Relaxed point defects in PtMgCdO4 (Cc)

Each is one defect in a periodic cell, named by the atoms that it adds and removes. Nearby atoms may have rearranged, and its site needn't be the most stable one. Unless it was free, the lattice is the bulk crystal's, which may come from another functional.

O in place of one Cd atom (Cd11Mg12O49Pt12, charge -4), loosely relaxed in r2SCAN:
84
Lattice="0 8.8409 0 8.8485 0 -0.017 -4.2506 0 -13.1058" pbc="T T T"
O 3.696 2.366 -13.116
O -0.739 6.783 -13.073
O -3.331 4.219 -13.007
O 1.101 8.599 -13.012
Cd 0.166 3.329 -11.857
O -3.289 2.224 -11.213
O 3.634 4.173 -11.166
Cd -3.406 8.589 -11.156
O -0.872 8.59 -11.153
O 1.094 6.701 -11.123
Mg 3.506 2.077 -10.98
Mg 1.331 8.776 -10.951
O 1.434 1.978 -10.885
Mg -3.12 4.301 -10.888
Mg -0.971 6.538 -10.898
O 3.337 0.027 -10.849
O -1.126 4.567 -10.843
O -3.082 6.43 -10.7
Cd 2.489 5.536 -9.99
O -2.671 0.623 -9.161
O 3.395 2.02 -9.013
O 1.368 0.212 -8.902
O 5.874 4.543 -8.862
Pt 1.383 2.241 -8.829
Mg -0.905 4.389 -8.812
O -1.17 6.508 -8.824
Mg 3.309 8.824 -8.813
O 1.238 4.291 -8.676
Pt 5.665 6.521 -8.708
O -0.626 2.331 -8.553
O 3.613 6.689 -8.541
Cd -0.688 8.666 -8.506
O 5.32 8.547 -8.428
Cd 4.604 3.23 -7.737
O 1.683 2.494 -6.881
O -0.663 4.268 -6.727
O 3.475 8.572 -6.65
Pt 1.343 4.448 -6.625
O 5.506 6.71 -6.64
Pt -1.017 2.265 -6.542
O 1.397 6.47 -6.496
Pt 3.402 6.586 -6.52
O -1.368 0.251 -6.407
O 3.355 4.583 -6.437
Pt 5.479 8.822 -6.414
O 5.006 1.855 -6.202
Cd 2.297 1.089 -5.381
Cd 6.83 5.344 -5.411
O 1.376 4.612 -4.604
O -1.3 2.114 -4.489
O 3.215 6.495 -4.504
Mg -1.01 0.056 -4.392
O 5.746 0.16 -4.44
Mg 3.436 4.444 -4.358
Mg 1.151 6.714 -4.44
Mg 5.546 2.272 -4.347
O 0.995 8.721 -4.275
O 5.435 4.306 -4.242
O -0.912 6.79 -4.2
O 3.477 2.408 -4.118
Cd 0.081 3.352 -3.486
Cd 4.474 7.738 -3.34
Mg 1.128 0 -2.312
O 3.517 4.266 -2.263
Mg 5.572 4.403 -2.281
O 0.957 6.78 -2.338
O 7.934 8.65 -2.325
Pt 3.36 2.25 -2.181
O 5.379 2.372 -2.244
Pt 7.796 6.638 -2.222
O 3.226 0.205 -2.084
O 1.325 2.111 -2.13
O 7.67 4.594 -2.092
O 5.751 6.488 -2.048
Cd 6.623 1.008 -1.183
Cd 2.157 5.483 -1.175
O 1.321 0.179 -0.209
O 5.73 4.561 -0.164
O 3.161 2.009 -0.12
Pt 1.114 2.2 -0.067
O 7.584 6.423 -0.147
Pt 7.755 4.395 -0.047
Pt 5.552 6.582 -0.015
Pt 3.335 8.803 -0.033

O in place of one Cd atom (Cd11Mg12O49Pt12, charge -1, atomic moments summing to 0.9 μB), loosely relaxed in r2SCAN:
84
Lattice="0 8.8409 0 8.8485 0 -0.017 -4.2506 0 -13.1058" pbc="T T T"
O 3.67 2.391 -13.074
O -3.364 4.208 -13.052
O -0.721 6.86 -13.083
O 1.092 8.686 -13.01
Cd 4.598 7.787 -11.928
O -1.274 4.725 -11.457
O 3.593 4.235 -11.184
O -3.328 2.344 -11.118
O 1.102 6.727 -11.15
O -0.784 8.713 -11.14
Mg -3.273 4.399 -10.951
Mg -0.934 6.723 -10.963
O 3.292 0.164 -10.887
Mg 3.485 2.146 -10.93
Mg 1.293 8.84 -10.919
O -2.985 6.451 -10.786
O 1.416 2.129 -10.652
Cd 1.558 4.636 -10.681
O -0.618 3.812 -10.635
Cd -1.963 1.191 -9.956
O 1.424 0.134 -8.857
O 5.904 4.556 -8.938
O -1.071 6.384 -8.946
Mg 3.468 8.77 -8.893
O 3.314 2.006 -8.835
Pt 5.722 6.587 -8.81
Pt 1.303 2.146 -8.686
O 5.606 8.637 -8.674
Mg -0.939 4.375 -8.649
O 3.704 6.698 -8.631
O -0.744 2.278 -8.496
O 1.152 4.174 -8.525
Cd 4.51 3.406 -7.782
Cd 0.11 7.728 -7.755
O 3.667 8.652 -6.761
O 5.533 6.801 -6.745
Pt 5.683 0.015 -6.623
O 1.083 2.374 -6.586
O -0.768 4.233 -6.599
Pt 3.476 6.633 -6.605
O 5.856 2.033 -6.517
Pt -0.964 2.2 -6.488
Pt 1.268 4.43 -6.518
O 1.453 6.448 -6.488
O -1.148 0.177 -6.443
O 3.281 4.612 -6.435
Cd 2.408 0.972 -5.336
Cd 6.754 5.467 -5.301
O 5.781 0.196 -4.622
O 3.284 6.544 -4.57
O -1.175 2.097 -4.487
O 1.379 4.646 -4.528
Mg 5.61 2.273 -4.362
Mg -0.979 0.039 -4.339
O 5.437 4.273 -4.275
Mg 3.447 4.47 -4.345
Mg 1.232 6.702 -4.341
O 1.025 8.698 -4.274
O 3.544 2.388 -4.219
O -0.856 6.817 -4.214
Cd 0.119 3.388 -3.359
Cd 4.534 7.816 -3.384
O 5.375 2.356 -2.319
O 3.504 4.247 -2.314
O 0.981 6.774 -2.275
O 7.942 8.666 -2.306
Mg 1.139 8.829 -2.276
Pt 3.364 2.236 -2.209
Mg 5.538 4.404 -2.25
Pt 7.808 6.652 -2.242
O 3.23 0.193 -2.075
O 1.315 2.084 -2.056
O 7.636 4.612 -2.112
O 5.762 6.529 -2.092
Cd 6.614 1.068 -1.175
Cd 2.237 5.453 -1.123
O 1.307 0.172 -0.157
O 3.139 2.053 -0.158
O 7.594 6.455 -0.187
Pt 7.731 4.401 -0.075
O 5.718 4.637 -0.118
Pt 3.334 0.036 -0.04
Pt 1.112 2.198 -0.027
Pt 5.54 6.65 -0.047

O in place of one Cd atom (Cd11Mg12O49Pt12, charge -3, atomic moments summing to 0.9 μB), loosely relaxed in r2SCAN:
84
Lattice="0 8.8409 0 8.8485 0 -0.017 -4.2506 0 -13.1058" pbc="T T T"
O 3.705 2.363 -13.098
O -0.738 6.787 -13.073
O -3.333 4.219 -13.008
O 1.113 8.602 -13.011
Cd 0.157 3.316 -11.863
O -3.282 2.225 -11.22
Cd -3.419 8.584 -11.185
O -0.868 8.601 -11.166
O 3.634 4.172 -11.143
O 1.094 6.707 -11.116
Mg 1.338 8.782 -10.952
Mg 3.519 2.09 -10.934
Mg -3.125 4.302 -10.896
O -1.134 4.565 -10.851
Mg -0.975 6.536 -10.918
O 3.339 0.056 -10.816
O 1.447 2.006 -10.832
O -3.093 6.431 -10.692
Cd 2.459 5.518 -9.976
O -2.676 0.621 -9.189
O 1.347 0.212 -8.885
O 3.331 2.02 -8.921
O 5.844 4.54 -8.855
Pt 1.313 2.232 -8.805
Mg -0.939 4.402 -8.83
O -1.196 6.491 -8.831
Mg 3.295 8.811 -8.803
O 1.183 4.282 -8.65
Pt 5.642 6.521 -8.712
O -0.695 2.331 -8.584
Cd -0.704 8.628 -8.575
O 3.589 6.7 -8.536
O 5.328 8.548 -8.445
Cd 4.534 3.276 -7.725
O 1.3 2.443 -6.79
O -0.727 4.272 -6.721
Pt -1.014 2.236 -6.554
Pt 1.276 4.465 -6.603
O 5.465 6.747 -6.623
O 3.527 8.62 -6.635
O 1.39 6.469 -6.494
Pt 3.384 6.61 -6.514
O -1.296 0.189 -6.425
O 5.552 1.963 -6.354
O 3.291 4.596 -6.436
Pt 5.55 8.824 -6.448
Cd 2.269 1.076 -5.368
Cd 6.813 5.4 -5.388
O 1.358 4.615 -4.591
O 5.769 0.184 -4.475
O -1.222 2.1 -4.504
O 3.222 6.5 -4.501
Mg -0.992 0.034 -4.374
Mg 3.435 4.446 -4.357
Mg 1.156 6.703 -4.414
Mg 5.603 2.276 -4.342
O 5.443 4.297 -4.26
O 1.001 8.701 -4.27
O 3.533 2.385 -4.202
O -0.906 6.791 -4.181
Cd 0.086 3.373 -3.423
Cd 4.513 7.741 -3.356
O 5.401 2.359 -2.271
O 3.518 4.245 -2.292
Mg 5.569 4.4 -2.279
O 0.961 6.767 -2.322
O 7.939 8.643 -2.317
Mg 1.136 8.825 -2.303
Pt 3.381 2.226 -2.232
Pt 7.801 6.634 -2.202
O 3.244 0.188 -2.106
O 1.346 2.095 -2.144
O 7.661 4.59 -2.072
O 5.754 6.484 -2.043
Cd 6.64 1.012 -1.171
Cd 2.176 5.468 -1.173
O 1.337 0.183 -0.218
O 3.178 2.017 -0.176
O 5.726 4.557 -0.152
Pt 1.123 2.203 -0.076
O 7.582 6.418 -0.133
Pt 7.754 4.389 -0.031
Pt 5.552 6.581 -0.009
Pt 3.35 8.805 -0.049

O in place of one Cd atom (Cd11Mg12O49Pt12, charge +1, atomic moments summing to 0.9 μB), loosely relaxed in r2SCAN:
84
Lattice="0 8.8409 0 8.8485 0 -0.017 -4.2506 0 -13.1058" pbc="T T T"
O 3.673 2.398 -13.065
O -3.307 4.184 -12.991
O -0.721 6.751 -13.042
O 1.061 8.621 -13.014
Cd 4.616 7.812 -11.847
O 0.513 3.689 -11.202
O 3.617 4.216 -11.153
O -3.327 2.279 -11.11
O 1.111 6.714 -11.123
O -0.821 8.632 -11.144
Mg 3.471 2.183 -10.963
O 3.192 0.213 -10.908
Mg -3.217 4.302 -10.927
Mg -0.904 6.622 -10.937
Mg 1.223 8.751 -10.944
O -2.935 6.343 -10.827
O 1.082 2.288 -10.702
O -0.749 4.091 -10.723
Cd -1.979 1.107 -9.935
Cd 2.34 5.417 -9.944
Mg 3.4 0.032 -8.895
O 1.325 0.226 -8.911
O 3.206 2.112 -8.917
O 5.874 4.554 -8.938
O -1.13 6.421 -8.914
Pt 5.694 6.581 -8.843
Pt 1.191 2.247 -8.73
Mg -0.967 4.409 -8.68
O 3.637 6.733 -8.677
O 5.534 8.635 -8.7
O -0.832 2.335 -8.517
O 1.098 4.265 -8.532
Cd 4.505 3.366 -7.76
Cd 0.072 7.784 -7.741
O 5.475 6.81 -6.783
O 3.613 8.67 -6.788
Pt 5.638 0.018 -6.641
O 1.063 2.381 -6.642
O -0.8 4.243 -6.61
Pt 3.424 6.644 -6.618
O -1.198 0.189 -6.452
O 5.823 2.035 -6.509
Pt -1.003 2.21 -6.501
Pt 1.23 4.444 -6.519
O 3.247 4.623 -6.459
O 1.404 6.459 -6.497
Cd 2.368 0.979 -5.332
Cd 6.711 5.477 -5.33
O 5.745 0.183 -4.644
O 3.27 6.55 -4.607
O -1.186 2.091 -4.502
O 1.358 4.636 -4.534
Mg 5.602 2.249 -4.358
Mg 1.2 6.694 -4.351
Mg -1.019 0.033 -4.343
O 5.421 4.261 -4.267
Mg 3.426 4.464 -4.349
O 0.986 8.689 -4.284
O 3.527 2.381 -4.203
O -0.896 6.8 -4.194
Cd 0.117 3.357 -3.362
Cd 4.528 7.8 -3.381
O 5.371 2.324 -2.315
O 3.505 4.218 -2.306
Mg 5.554 4.381 -2.264
O 0.963 6.775 -2.288
O 7.913 8.658 -2.307
Mg 1.114 8.823 -2.281
Pt 3.367 2.213 -2.205
Pt 7.804 6.65 -2.227
O 3.212 0.165 -2.075
O 7.69 4.609 -2.075
O 5.758 6.53 -2.061
O 1.322 2.068 -2.044
Cd 2.199 5.438 -1.169
Cd 6.602 1.044 -1.141
O 1.279 0.137 -0.154
O 3.132 1.971 -0.161
O 5.79 4.626 -0.187
O 7.611 6.464 -0.156
Pt 1.117 2.164 -0.016
Pt 7.756 4.409 -0.043
Pt 5.552 6.593 -0.026
Pt 3.306 8.798 -0.04

O in place of one Pt atom (Cd12Mg12O49Pt11, charge -2, atomic moments summing to 1.8 μB), loosely relaxed in r2SCAN:
84
Lattice="0 8.8409 0 8.8485 0 -0.017 -4.2506 0 -13.1058" pbc="T T T"
Pt 3.496 4.395 -13.104
O -0.727 6.74 -13.088
O 1.157 8.617 -13.061
O 3.458 2.459 -12.95
O -3.436 4.544 -12.917
Cd 0.028 3.311 -12.014
Cd 4.678 7.917 -12.002
O -2.672 2.409 -11.672
O -0.764 8.61 -11.232
O 3.642 4.218 -11.102
O 1.118 6.737 -11.13
Mg 3.37 2.157 -10.969
Mg -0.948 6.574 -10.969
Mg 1.297 8.798 -10.982
O 3.284 0.134 -10.86
Mg -3.12 4.444 -10.947
O 1.312 2.042 -10.758
O -1.099 4.604 -10.825
O -3.034 6.523 -10.719
O 5.394 2.304 -10.479
Cd 2.383 5.482 -9.966
Cd -1.883 0.873 -9.863
Mg 3.409 0.017 -8.88
O 1.338 0.178 -8.888
O 3.2 2.052 -8.864
Mg -0.992 4.457 -8.865
O 5.822 4.651 -8.857
O -1.166 6.534 -8.853
Pt 1.203 2.194 -8.781
Pt 5.665 6.647 -8.768
O -0.836 2.347 -8.618
O 1.095 4.241 -8.641
O 3.61 6.762 -8.619
O 5.496 8.683 -8.624
Cd 4.482 3.381 -7.82
Cd 0.075 7.813 -7.677
O 1.021 2.405 -6.701
O -0.815 4.272 -6.742
O 5.447 6.849 -6.683
O 3.58 8.686 -6.722
Pt 5.602 0.056 -6.591
Pt -1.027 2.254 -6.572
Pt 1.208 4.444 -6.602
Pt 3.406 6.659 -6.581
O -1.232 0.237 -6.458
O 5.797 2.075 -6.526
O 3.225 4.63 -6.482
O 1.391 6.454 -6.525
Cd 6.742 5.434 -5.379
Cd 2.288 1.056 -5.292
O 5.749 0.23 -4.605
O -1.182 2.152 -4.57
O 1.314 4.625 -4.614
O 3.233 6.53 -4.58
Mg -1.025 0.054 -4.357
Mg 5.611 2.301 -4.382
Mg 3.406 4.457 -4.372
Mg 1.151 6.671 -4.396
O 0.947 8.637 -4.393
O 3.552 2.41 -4.306
O 5.408 4.306 -4.296
O -0.941 6.802 -4.24
Cd 4.588 7.731 -3.415
Cd 0.137 3.364 -3.291
O 1.449 1.974 -2.403
O 5.434 2.342 -2.365
O 0.943 6.731 -2.402
O 7.916 8.643 -2.354
Pt 3.403 2.168 -2.297
O 3.499 4.197 -2.332
Mg 5.553 4.371 -2.274
Mg 1.136 8.828 -2.307
O 3.285 0.118 -2.173
Pt 7.79 6.629 -2.249
O 7.649 4.586 -2.054
O 5.742 6.467 -2.065
Cd 6.702 1.105 -1.15
Cd 2.149 5.416 -1.201
O 3.419 1.904 -0.339
O 1.427 8.671 -0.314
O 5.694 4.558 -0.16
O 7.592 6.477 -0.182
Pt 3.362 8.778 -0.136
Pt 5.545 6.59 -0.037

O in place of one Pt atom (Cd12Mg12O49Pt11, charge -4), loosely relaxed in r2SCAN:
84
Lattice="0 8.8409 0 8.8485 0 -0.017 -4.2506 0 -13.1058" pbc="T T T"
O 3.635 2.422 -13.109
Pt 1.328 6.586 -13.072
O -3.283 4.341 -13.02
O 1.273 8.555 -12.866
O -0.593 6.441 -12.833
O -2.471 8.398 -12.595
Cd 0.137 3.356 -12.013
Cd 4.496 7.61 -11.772
O -3.293 2.322 -11.197
O 3.692 4.213 -11.173
O 1.271 6.641 -11.073
Mg 3.49 2.148 -10.979
Mg -3.076 4.342 -10.908
Mg -0.856 6.48 -10.862
Mg 1.336 8.762 -10.882
O 3.369 0.176 -10.769
O 1.414 2.049 -10.747
O -1.095 4.448 -10.724
O -2.974 6.361 -10.643
Cd -2.021 0.844 -10.452
O -0.517 8.355 -10.287
Cd 2.466 5.373 -9.878
O 3.326 2.139 -8.887
Mg 3.552 0.055 -8.823
Mg -1.013 4.279 -8.797
O 5.768 4.509 -8.819
O 1.599 0.232 -8.69
Pt 1.297 2.194 -8.75
Pt 5.685 6.535 -8.705
O -0.754 2.225 -8.584
O 1.09 4.24 -8.612
O -1.201 6.242 -8.598
O 3.626 6.765 -8.611
O 5.609 8.601 -8.623
Cd -0.091 7.969 -8.088
Cd 4.486 3.35 -7.609
O 1.085 2.406 -6.665
O -0.798 4.201 -6.691
O 3.647 8.707 -6.712
Pt 5.664 0.018 -6.585
Pt -0.963 2.189 -6.557
Pt 1.209 4.475 -6.587
O 1.367 6.499 -6.572
Pt 3.388 6.695 -6.573
O 5.445 6.825 -6.648
O 5.863 2.026 -6.499
O -1.175 0.173 -6.449
O 3.214 4.682 -6.441
Cd 6.768 5.452 -5.412
Cd 2.387 0.998 -5.255
O 5.743 0.222 -4.588
O 1.324 4.693 -4.599
O 3.231 6.604 -4.566
O -1.194 2.133 -4.541
Mg -1.05 0.053 -4.375
Mg 5.597 2.296 -4.359
Mg 1.15 6.747 -4.426
O 0.909 8.718 -4.385
O 3.545 2.491 -4.328
O 5.438 4.316 -4.307
Mg 3.417 4.539 -4.337
O -0.936 6.821 -4.247
Cd 0.053 3.462 -3.414
Cd 4.511 7.851 -3.259
Mg 1.142 0.04 -2.374
O 3.097 0.333 -2.448
O 0.947 6.815 -2.389
O 7.88 8.701 -2.388
Pt 3.332 2.306 -2.292
O 5.365 2.379 -2.334
O 3.499 4.363 -2.33
Mg 5.523 4.438 -2.272
Pt 7.788 6.687 -2.261
O 1.281 2.203 -2.157
O 7.636 4.64 -2.1
O 5.744 6.529 -2.04
Cd 6.491 0.972 -1.124
Cd 2.275 5.707 -1.114
O 0.883 0.356 -0.361
O 3.093 2.23 -0.289
O 5.772 4.527 -0.187
O 7.668 6.474 -0.216
Pt 1.093 2.293 -0.125
Pt 7.787 4.427 -0.066

O in place of one Pt atom (Cd12Mg12O49Pt11, charge -6), loosely relaxed in r2SCAN:
84
Lattice="0 8.8409 0 8.8485 0 -0.017 -4.2506 0 -13.1058" pbc="T T T"
Pt 1.258 6.58 -13.102
O -0.766 6.703 -13.059
Pt 3.408 4.408 -13.019
O 1.166 8.599 -13.013
O 3.444 2.444 -12.854
O -3.511 4.697 -12.766
Cd -0.048 3.285 -12.015
Cd 4.695 7.949 -11.983
O -0.821 8.644 -11.22
O 1.075 6.742 -11.094
O 3.494 4.279 -11.025
Mg -1.007 6.552 -10.977
Mg 3.446 2.182 -10.868
Mg 1.28 8.815 -10.936
O 3.285 0.127 -10.811
Mg -3.163 4.38 -10.797
O -1.13 4.564 -10.785
O -3.101 6.486 -10.754
O 1.291 2.038 -10.749
O 5.301 2.54 -10.261
Cd -2.065 1.143 -10.171
Cd 2.359 5.584 -9.8
O -1.078 6.547 -8.983
O 1.35 0.152 -8.873
Mg 3.467 0.02 -8.812
O 3.127 2.018 -8.789
Pt 1.16 2.163 -8.757
Mg -0.99 4.464 -8.829
O 5.875 4.754 -8.764
Pt 5.779 6.731 -8.776
O 5.605 8.774 -8.655
O -0.877 2.326 -8.599
O 1.048 4.226 -8.598
O 3.723 6.807 -8.583
Cd 4.531 3.351 -7.936
Cd 0.076 7.776 -7.675
O 6.121 6.997 -6.813
O 1.049 2.312 -6.696
O -0.882 4.221 -6.723
O 3.708 8.671 -6.696
Pt 5.724 0.075 -6.61
Pt -1.019 2.237 -6.554
Pt 3.417 6.642 -6.573
O 5.791 2.133 -6.485
Pt 1.123 4.41 -6.546
O 3.144 4.611 -6.526
O -1.125 0.249 -6.414
O 0.682 6.299 -6.304
Cd 6.757 5.483 -5.418
Cd 2.318 0.959 -5.313
O 5.815 0.2 -4.596
O 1.309 4.53 -4.55
O -1.149 2.126 -4.53
Mg 3.427 4.414 -4.462
O 3.166 6.463 -4.546
Mg 5.653 2.293 -4.398
O 3.61 2.354 -4.375
Mg 1.108 6.6 -4.387
Mg -0.99 0.023 -4.328
O 5.46 4.311 -4.298
O 0.969 8.576 -4.339
O -0.982 6.779 -4.099
Cd 4.583 7.67 -3.522
Cd 0.133 3.325 -3.191
O 1.493 1.884 -2.526
Pt 3.456 2.122 -2.353
O 5.508 2.333 -2.377
O 3.55 4.147 -2.437
Mg 5.567 4.358 -2.295
O 0.934 6.685 -2.338
O 7.927 8.644 -2.29
Mg 1.171 8.79 -2.293
O 3.339 0.059 -2.182
Pt 7.775 6.632 -2.156
O 7.635 4.585 -1.985
O 5.721 6.477 -2.029
Cd 2.247 5.376 -1.271
Cd 6.709 1.123 -1.078
O 3.476 1.867 -0.358
O 1.405 8.737 -0.313
O 5.612 4.543 -0.159
O 1.679 3.569 -0.051
O 7.543 6.489 -0.08
Pt 3.368 8.752 -0.135

O in place of one Pt atom (Cd12Mg12O49Pt11, charge -1, atomic moments summing to 2.7 μB), loosely relaxed in r2SCAN:
84
Lattice="0 8.8409 0 8.8485 0 -0.017 -4.2506 0 -13.1058" pbc="T T T"
Pt 3.498 4.38 -13.098
O -0.728 6.747 -13.083
O 3.409 2.464 -12.961
O 1.167 8.611 -13.044
O -3.434 4.465 -12.909
O -2.905 2.15 -12.036
Cd 0.083 3.345 -11.99
Cd 4.668 7.929 -12.008
O -0.767 8.617 -11.22
O 3.627 4.211 -11.095
O 1.106 6.72 -11.123
Mg 3.35 2.159 -10.962
Mg -0.958 6.562 -10.969
Mg 1.294 8.788 -10.96
O 3.284 0.145 -10.855
Mg -3.171 4.498 -10.922
O -1.164 4.562 -10.847
O 1.308 2.036 -10.747
O -3.388 2.272 -10.746
O -3.046 6.54 -10.728
Cd 2.384 5.491 -9.944
Cd -1.869 0.896 -9.848
Mg 3.411 0.022 -8.873
O 1.345 0.184 -8.871
O 3.22 2.065 -8.869
Mg -1.007 4.45 -8.867
O 5.797 4.637 -8.862
O -1.173 6.519 -8.869
Pt 1.215 2.199 -8.772
Pt 5.66 6.644 -8.772
O -0.827 2.354 -8.603
O 1.088 4.248 -8.632
O 3.611 6.77 -8.612
O 5.506 8.686 -8.63
Cd 4.471 3.386 -7.773
Cd 0.068 7.797 -7.694
O 1.027 2.419 -6.694
O -0.817 4.274 -6.731
O 5.451 6.852 -6.689
O 3.599 8.688 -6.725
Pt 5.619 0.059 -6.591
Pt -1.021 2.254 -6.561
Pt 1.204 4.461 -6.59
Pt 3.406 6.663 -6.575
O -1.215 0.235 -6.454
O 5.807 2.075 -6.519
O 3.22 4.639 -6.466
O 1.39 6.469 -6.51
Cd 6.746 5.45 -5.367
Cd 2.306 1.041 -5.329
O 5.759 0.231 -4.605
O -1.17 2.149 -4.556
O 1.322 4.629 -4.6
O 3.239 6.54 -4.573
Mg -1.012 0.052 -4.352
Mg 5.619 2.302 -4.389
Mg 3.41 4.468 -4.365
Mg 1.167 6.684 -4.373
O 3.545 2.405 -4.279
O 5.412 4.303 -4.295
O 0.972 8.668 -4.34
O -0.919 6.803 -4.222
Cd 4.595 7.738 -3.414
Cd 0.126 3.382 -3.306
O 1.484 2.002 -2.361
O 5.405 2.341 -2.366
O 0.957 6.733 -2.359
Pt 3.398 2.183 -2.286
O 3.495 4.205 -2.319
Mg 5.556 4.385 -2.28
O 7.929 8.64 -2.339
Mg 1.146 8.818 -2.286
O 3.29 0.131 -2.159
Pt 7.8 6.628 -2.236
O 5.752 6.477 -2.059
O 7.655 4.581 -2.044
Cd 6.674 1.074 -1.175
Cd 2.152 5.411 -1.169
O 3.49 1.916 -0.355
O 1.425 8.783 -0.279
O 5.707 4.568 -0.164
O 7.596 6.462 -0.169
Pt 3.381 8.778 -0.116
Pt 5.546 6.592 -0.028

O in place of one Pt atom (Cd12Mg12O49Pt11, charge -3, atomic moments summing to 0.9 μB), loosely relaxed in r2SCAN:
84
Lattice="0 8.8409 0 8.8485 0 -0.017 -4.2506 0 -13.1058" pbc="T T T"
O 3.646 2.41 -13.105
Pt 1.298 6.608 -13.078
O -3.308 4.309 -13.023
O -0.61 6.503 -12.872
O 1.333 8.545 -12.863
O -2.415 8.403 -12.564
Cd 0.156 3.334 -11.988
Cd 4.491 7.601 -11.765
O -3.287 2.318 -11.184
O 3.679 4.213 -11.174
O 1.244 6.642 -11.082
Mg 3.495 2.149 -10.967
Mg -3.087 4.345 -10.907
Mg 1.342 8.767 -10.859
O 3.375 0.174 -10.775
O 1.423 2.039 -10.75
O -1.098 4.471 -10.76
Mg -0.871 6.499 -10.845
O -2.977 6.367 -10.664
Cd -1.99 0.926 -10.307
O -0.521 8.376 -10.305
Cd 2.458 5.382 -9.878
O 3.321 2.138 -8.884
Mg 3.552 0.056 -8.819
Pt 1.295 2.198 -8.754
Mg -1.011 4.295 -8.812
O 5.769 4.517 -8.836
O 1.595 0.233 -8.702
Pt 5.682 6.541 -8.72
O -0.762 2.238 -8.596
O 1.085 4.242 -8.62
O -1.201 6.256 -8.632
O 3.625 6.768 -8.619
O 5.606 8.606 -8.624
Cd -0.077 7.956 -8.079
Cd 4.493 3.357 -7.617
O 1.078 2.408 -6.679
O -0.806 4.207 -6.7
O 5.451 6.818 -6.665
O 3.649 8.701 -6.713
Pt 5.665 0.013 -6.585
Pt -0.969 2.195 -6.562
Pt 1.202 4.474 -6.593
O 1.369 6.496 -6.574
Pt 3.391 6.689 -6.578
O -1.173 0.176 -6.454
O 5.86 2.022 -6.501
O 3.208 4.675 -6.451
Cd 6.766 5.452 -5.407
Cd 2.369 1.009 -5.297
O 5.756 0.219 -4.59
O 1.322 4.682 -4.603
O 3.229 6.587 -4.572
O -1.19 2.131 -4.549
Mg -1.038 0.052 -4.375
Mg 5.596 2.291 -4.366
Mg 3.412 4.522 -4.352
Mg 1.151 6.738 -4.427
O 0.927 8.713 -4.381
O 3.538 2.463 -4.307
O 5.431 4.31 -4.312
O -0.933 6.819 -4.232
Cd 0.053 3.456 -3.412
Cd 4.493 7.859 -3.302
Mg 1.153 0.031 -2.39
O 3.117 0.318 -2.379
O 0.942 6.81 -2.369
O 7.902 8.7 -2.37
Pt 3.327 2.294 -2.281
O 5.356 2.386 -2.329
O 3.495 4.345 -2.331
Mg 5.522 4.445 -2.289
Pt 7.779 6.687 -2.255
O 1.277 2.188 -2.139
O 7.624 4.64 -2.097
O 5.73 6.547 -2.043
Cd 6.496 0.989 -1.158
Cd 2.25 5.641 -1.136
O 0.97 0.331 -0.328
O 3.096 2.243 -0.279
O 5.747 4.556 -0.186
O 7.625 6.465 -0.198
Pt 1.109 2.277 -0.105
Pt 7.764 4.417 -0.063

O in place of one Pt atom (Cd12Mg12O49Pt11, charge +1, atomic moments summing to 0.9 μB), loosely relaxed in r2SCAN:
84
Lattice="0 8.8409 0 8.8485 0 -0.017 -4.2506 0 -13.1058" pbc="T T T"
O -2.863 0.224 -13.074
Pt -3.101 2.238 -13.104
Pt 1.266 6.597 -13.091
O 3.688 2.364 -13.047
O -3.333 4.234 -13.019
O -0.604 6.345 -12.995
O 1.347 8.502 -12.956
O -1.424 8.715 -12.777
Cd 0.176 3.392 -11.938
Cd 4.541 7.733 -11.869
O -1.138 8.597 -11.376
O -3.316 2.344 -11.108
O 3.616 4.226 -11.141
O 1.063 6.759 -11.073
Mg -0.975 6.457 -10.971
Mg 1.358 8.804 -10.969
Mg 3.465 2.163 -10.929
Mg -3.15 4.371 -10.886
O 3.333 0.173 -10.806
O 1.358 2.019 -10.764
O -1.151 4.481 -10.765
O -3.039 6.423 -10.752
Cd -2.077 1.118 -9.894
Cd 2.369 5.472 -9.928
O 1.334 0.179 -8.902
O 3.237 2.074 -8.855
O -1.176 6.511 -8.889
Mg 3.419 0.017 -8.833
Pt 1.231 2.191 -8.774
Mg -0.999 4.431 -8.803
O 5.794 4.613 -8.836
Pt 5.666 6.618 -8.782
O -0.806 2.313 -8.59
O 1.103 4.232 -8.606
O 3.619 6.745 -8.608
O 5.537 8.662 -8.631
Cd 4.477 3.377 -7.709
Cd 0.066 7.788 -7.703
O 1.044 2.402 -6.698
O -0.81 4.254 -6.698
O 5.471 6.827 -6.712
O 3.617 8.679 -6.726
Pt 5.64 0.03 -6.586
Pt -1.006 2.227 -6.551
Pt 1.214 4.449 -6.57
Pt 3.42 6.657 -6.564
O 5.823 2.043 -6.506
O 1.399 6.465 -6.488
O -1.199 0.21 -6.433
O 3.224 4.64 -6.443
Cd 2.324 1.023 -5.364
Cd 6.744 5.457 -5.348
O 5.758 0.206 -4.594
O 1.342 4.634 -4.574
O 3.257 6.556 -4.555
O -1.181 2.126 -4.548
Mg 5.609 2.273 -4.369
Mg 3.422 4.479 -4.366
Mg 1.183 6.697 -4.356
Mg -1.014 0.054 -4.33
O 5.415 4.272 -4.291
O 0.986 8.699 -4.304
O 3.531 2.36 -4.208
O -0.908 6.816 -4.186
Cd 0.09 3.389 -3.368
Cd 4.531 7.812 -3.334
Mg 1.16 0.002 -2.306
O 3.181 0.309 -2.273
O 5.356 2.349 -2.31
O 3.507 4.211 -2.329
Mg 5.555 4.406 -2.289
O 0.954 6.805 -2.295
O 7.961 8.67 -2.283
Pt 3.342 2.225 -2.23
Pt 7.795 6.657 -2.214
O 7.652 4.608 -2.073
O 1.295 2.095 -2.04
O 5.744 6.507 -2.03
Cd 6.57 1.029 -1.17
Cd 2.188 5.464 -1.221
O 3.127 2.319 -0.268
O 5.754 4.563 -0.163
O 7.599 6.435 -0.155
Pt 7.761 4.385 -0.034
